Relaxed structures: P-3m1 MgBe2N2(0001) on P63mc ZnO(11-20)

4 cells of MgBe2N2(0001) on 1 of ZnO(11-20), with [1-100] along [0001]; the film is strained by +2.2% and −4.7% in the plane and +0.6% along its normal. The learned potential PET-MAD placed the film on the substrate, for up to three pairs of terminations. DFT then relaxed up to 6 Å on each side of the interface, with the rest of the substrate held and the rest of the film rigid, and the same atoms of each slab alone.

The strained slab of P-3m1 MgBe2N2(0001) alone (32 Be, 16 Mg and 32 N atoms), relaxed in r2SCAN+rVV10:
80
Lattice="5.2019 0 0 0 5.5981 0 0 0 32" pbc="T T F"
Be 3.273 0.705 6.577
Be 0.672 2.104 6.577
Be 3.273 3.504 6.577
Be 0.672 4.903 6.577
N 5.011 0.705 6.927
N 2.411 2.104 6.927
N 5.012 3.504 6.927
N 2.41 4.903 6.927
Mg 1.597 0.705 8.382
Mg 4.198 2.104 8.382
Mg 1.597 3.504 8.382
Mg 4.198 4.903 8.382
N 3.371 0.705 9.794
N 0.77 2.104 9.794
N 3.371 3.504 9.794
N 0.77 4.903 9.794
Be 5.099 0.705 10.27
Be 2.498 2.104 10.27
Be 5.099 3.504 10.27
Be 2.498 4.903 10.27
Be 3.383 0.705 11.577
Be 0.782 2.104 11.577
Be 3.383 3.504 11.577
Be 0.782 4.903 11.577
N 5.108 0.705 12.055
N 2.507 2.105 12.055
N 5.108 3.504 12.055
N 2.507 4.904 12.055
Mg 1.648 0.705 13.459
Mg 4.248 2.105 13.459
Mg 1.648 3.504 13.459
Mg 4.248 4.904 13.459
N 3.391 0.705 14.863
N 0.79 2.104 14.863
N 3.391 3.504 14.863
N 0.79 4.904 14.863
Be 5.116 0.705 15.341
Be 2.515 2.105 15.341
Be 5.116 3.504 15.341
Be 2.515 4.904 15.341
Be 3.383 0.705 16.659
Be 0.782 2.104 16.659
Be 3.383 3.504 16.659
Be 0.782 4.903 16.659
N 5.108 0.705 17.137
N 2.507 2.105 17.137
N 5.108 3.504 17.137
N 2.507 4.904 17.137
Mg 1.648 0.705 18.541
Mg 4.248 2.105 18.541
Mg 1.648 3.504 18.541
Mg 4.248 4.904 18.541
N 3.391 0.705 19.945
N 0.79 2.104 19.945
N 3.391 3.504 19.945
N 0.79 4.904 19.945
Be 5.116 0.705 20.422
Be 2.515 2.105 20.422
Be 5.116 3.504 20.422
Be 2.515 4.904 20.422
Be 3.397 0.705 21.727
Be 0.796 2.105 21.727
Be 3.397 3.504 21.727
Be 0.796 4.904 21.727
N 5.126 0.705 22.197
N 2.525 2.105 22.197
N 5.126 3.504 22.197
N 2.525 4.904 22.197
Mg 1.705 0.705 23.605
Mg 4.306 2.104 23.605
Mg 1.705 3.504 23.605
Mg 4.306 4.903 23.605
N 3.489 0.703 25.057
N 0.888 2.103 25.057
N 3.489 3.502 25.057
N 0.888 4.902 25.057
Be 0.022 0.704 25.407
Be 2.623 2.104 25.407
Be 0.022 3.503 25.407
Be 2.623 4.903 25.407
